Relaxed structures: Pm-3m ThTe(110) on P-4m2 CdZnTe2(100) [zincblende (110)]

4 cells of ThTe(110) on 3 of CdZnTe2(100), with [001] along [011]; the film is strained by +1.4% and −0.4% in the plane and −0.4% along its normal. The learned potential PET-MAD placed the film on the substrate, for up to three pairs of terminations. DFT then relaxed up to 6 Å on each side of the interface, with the rest of the substrate held and the rest of the film rigid, and the same atoms of each slab alone.

The interface (15 Cd, 50 Te, 20 Th and 15 Zn atoms), relaxed in r2SCAN+rVV10:
100
Lattice="4.4305 6.3806 0 -8.861 6.3806 0 0 0 48" pbc="T T F"
Te -0.002 1.645 7.01
Te -4.432 8.025 7.01
Te -0.002 8.025 7.01
Zn -2.219 2.778 7.799
Zn -6.649 9.159 7.799
Zn -2.218 9.159 7.799
Cd 0.002 0.088 9.354
Cd -4.429 6.468 9.354
Cd 0.001 6.468 9.354
Te -2.216 4.718 9.524
Te 2.215 4.718 9.524
Te -2.216 11.098 9.524
Te 0 1.727 11.679
Zn -2.215 3.19 11.679
Zn 2.215 3.19 11.679
Te -4.431 8.108 11.679
Te 0 8.108 11.679
Zn -2.215 9.571 11.679
Cd 0 0 13.894
Te -2.215 4.653 13.894
Te 2.215 4.653 13.894
Cd -4.43 6.381 13.894
Cd 0 6.381 13.894
Te -2.215 11.034 13.894
Te 0 1.727 16.109
Zn -2.215 3.19 16.109
Zn 2.215 3.19 16.109
Te -4.431 8.108 16.109
Te 0 8.108 16.109
Zn -2.215 9.571 16.109
Cd 0 0 18.324
Te -2.215 4.653 18.324
Te 2.215 4.653 18.324
Cd -4.43 6.381 18.324
Cd 0 6.381 18.324
Te -2.215 11.034 18.324
Te 0 1.727 20.54
Zn -2.215 3.19 20.54
Zn 2.215 3.19 20.54
Te -4.431 8.108 20.54
Te 0 8.108 20.54
Zn -2.215 9.571 20.54
Te -2.251 4.642 22.744
Te 2.263 4.664 22.749
Cd -4.478 6.336 22.703
Cd 0.004 6.298 22.68
Cd -8.829 6.387 22.754
Te -2.24 10.978 22.781
Te 0.021 1.849 24.87
Zn -2.284 3.131 24.919
Te -4.464 8.048 24.915
Te 0.015 7.951 24.931
Zn 2.284 3.296 25.026
Zn -2.175 9.445 24.958
Cd -4.778 6.056 26.77
Te -2.521 4.463 27.282
Te -2.299 10.588 27.317
Te 2.39 4.328 27.447
Cd -8.114 7.39 27.427
Cd -0.821 7.049 27.485
Th -0.252 9.102 29.91
Th -4.605 12.074 29.976
Th -2.318 5.84 30.135
Th -6.89 8.963 30.055
Te -1.317 2.559 30.259
Te 0.928 5.832 30.334
Te -5.666 5.87 30.279
Te -3.548 8.932 30.267
Te -7.952 7.359 32.844
Th -2.399 10.575 32.82
Te -3.503 4.202 32.856
Th -0.188 4.191 32.864
Th -4.611 7.393 32.875
Te -1.291 7.416 32.861
Th 2.029 7.386 32.87
Te -5.728 10.577 32.852
Te -1.297 2.602 35.579
Te -5.727 5.792 35.579
Th -2.404 5.792 35.579
Te 0.918 5.792 35.579
Th -6.835 8.983 35.579
Te -3.512 8.983 35.579
Th -0.189 8.983 35.579
Th -4.62 12.173 35.579
Te -3.515 4.199 38.245
Te -7.946 7.39 38.245
Te -1.3 7.39 38.245
Te -5.73 10.58 38.245
Th -0.191 4.202 38.302
Th -4.622 7.392 38.302
Th 2.024 7.392 38.302
Th -2.406 10.583 38.302
Th -2.413 5.798 40.767
Th -6.843 8.988 40.767
Th -0.197 8.988 40.767
Th -4.628 12.178 40.767
Te -1.301 2.606 41.106
Te -5.731 5.796 41.106
Te 0.915 5.796 41.106
Te -3.516 8.987 41.106

The strained slab of Pm-3m ThTe(110) alone (20 Te and 20 Th atoms), relaxed in r2SCAN+rVV10:
40
Lattice="4.4305 6.3806 0 -8.861 6.3806 0 0 0 25.6" pbc="T T F"
Te -1.327 2.506 7.256
Te -5.758 5.697 7.256
Te 0.888 5.697 7.256
Te -3.542 8.887 7.256
Th -2.436 5.698 7.538
Th -6.866 8.888 7.538
Th -0.221 8.888 7.538
Th -4.651 12.078 7.538
Th -0.219 4.1 10.042
Th -4.649 7.29 10.042
Th 1.997 7.29 10.042
Th -2.434 10.481 10.042
Te -3.541 4.1 10.085
Te -7.972 7.29 10.085
Te -1.326 7.29 10.085
Te -5.756 10.481 10.085
Te -1.326 2.504 12.8
Te -5.756 5.695 12.8
Th -2.433 5.695 12.8
Te 0.89 5.695 12.8
Th -6.864 8.885 12.8
Te -3.541 8.885 12.8
Th -0.218 8.885 12.8
Th -4.649 12.075 12.8
Te -3.544 4.102 15.466
Th -0.22 4.104 15.523
Te -7.975 7.292 15.466
Th -4.65 7.295 15.523
Te -1.329 7.292 15.466
Th 1.995 7.295 15.523
Te -5.759 10.482 15.466
Th -2.435 10.485 15.523
Th -2.441 5.7 17.988
Th -6.872 8.89 17.988
Th -0.226 8.89 17.988
Th -4.657 12.081 17.988
Te -1.33 2.509 18.327
Te -5.76 5.699 18.327
Te 0.886 5.699 18.327
Te -3.545 8.889 18.327

The interface (15 Cd, 50 Te, 20 Th and 15 Zn atoms), relaxed in r2SCAN+rVV10:
100
Lattice="4.4305 6.3806 0 -8.861 6.3806 0 0 0 48" pbc="T T F"
Te -2.219 4.465 7.012
Te 2.211 4.465 7.012
Te -2.219 10.846 7.012
Cd -4.434 5.92 7.731
Cd -0.004 5.92 7.731
Cd -4.434 12.3 7.731
Zn -2.218 3.23 9.318
Zn 2.213 3.23 9.318
Zn -2.218 9.61 9.318
Te -0.003 1.747 9.377
Te -4.434 8.128 9.377
Te -0.003 8.128 9.377
Cd 0 0 11.581
Te -2.215 4.653 11.581
Te 2.215 4.653 11.581
Cd -4.43 6.381 11.581
Cd 0 6.381 11.581
Te -2.215 11.034 11.581
Te 0 1.727 13.796
Zn -2.215 3.19 13.796
Zn 2.215 3.19 13.796
Te -4.431 8.108 13.796
Te 0 8.108 13.796
Zn -2.215 9.571 13.796
Cd 0 0 16.011
Te -2.215 4.653 16.011
Te 2.215 4.653 16.011
Cd -4.43 6.381 16.011
Cd 0 6.381 16.011
Te -2.215 11.034 16.011
Te 0 1.727 18.227
Zn -2.215 3.19 18.227
Zn 2.215 3.19 18.227
Te -4.431 8.108 18.227
Te 0 8.108 18.227
Zn -2.215 9.571 18.227
Cd 0 0 20.442
Te -2.215 4.653 20.442
Te 2.215 4.653 20.442
Cd -4.43 6.381 20.442
Cd 0 6.381 20.442
Te -2.215 11.034 20.442
Zn -2.208 3.167 22.627
Zn -2.254 9.515 22.586
Te 0.011 1.733 22.655
Te -4.453 8.046 22.694
Te -0.007 8.093 22.686
Zn -6.632 9.575 22.652
Te -2.321 11.094 24.7
Cd -0.084 0.085 24.908
Te -2.14 4.604 24.852
Te 2.214 4.642 24.882
Cd -4.402 6.247 24.892
Cd 0.032 6.392 24.938
Zn -2.475 9.165 26.375
Zn -2.217 2.874 26.821
Te -0.174 8.257 27.138
Te -4.379 7.706 27.229
Te -0.163 1.43 27.39
Zn 2.288 4.172 27.556
Te -2.307 3.045 30.135
Th 1.043 2.971 30.112
Te -6.729 6.117 30.111
Th 3.214 6.143 30.066
Th -3.463 6.253 30.114
Th -1.153 9.286 30.146
Te -0.115 6.101 30.185
Te -4.479 9.42 30.282
Te -0.096 1.367 32.781
Te -4.516 4.569 32.797
Th -1.193 4.56 32.792
Te 2.125 4.566 32.82
Th 1.018 7.746 32.774
Th -5.631 7.758 32.792
Te -2.301 7.75 32.804
Th -3.402 10.971 32.809
Te -2.301 2.971 35.536
Th 1.022 2.971 35.536
Te -6.732 6.162 35.536
Th -3.409 6.162 35.536
Te -0.086 6.161 35.536
Th 3.237 6.162 35.536
Te -4.516 9.352 35.536
Th -1.194 9.352 35.536
Te -0.089 1.378 38.201
Te -4.52 4.568 38.201
Te 2.126 4.568 38.201
Te -2.304 7.759 38.201
Th -1.196 4.571 38.258
Th -5.626 7.761 38.258
Th 1.02 7.761 38.258
Th -3.411 10.952 38.258
Th 1.014 2.977 40.724
Th -3.417 6.167 40.724
Th 3.229 6.167 40.724
Th -1.202 9.357 40.724
Te -2.305 2.975 41.063
Te -6.736 6.166 41.063
Te -0.09 6.166 41.063
Te -4.521 9.356 41.063
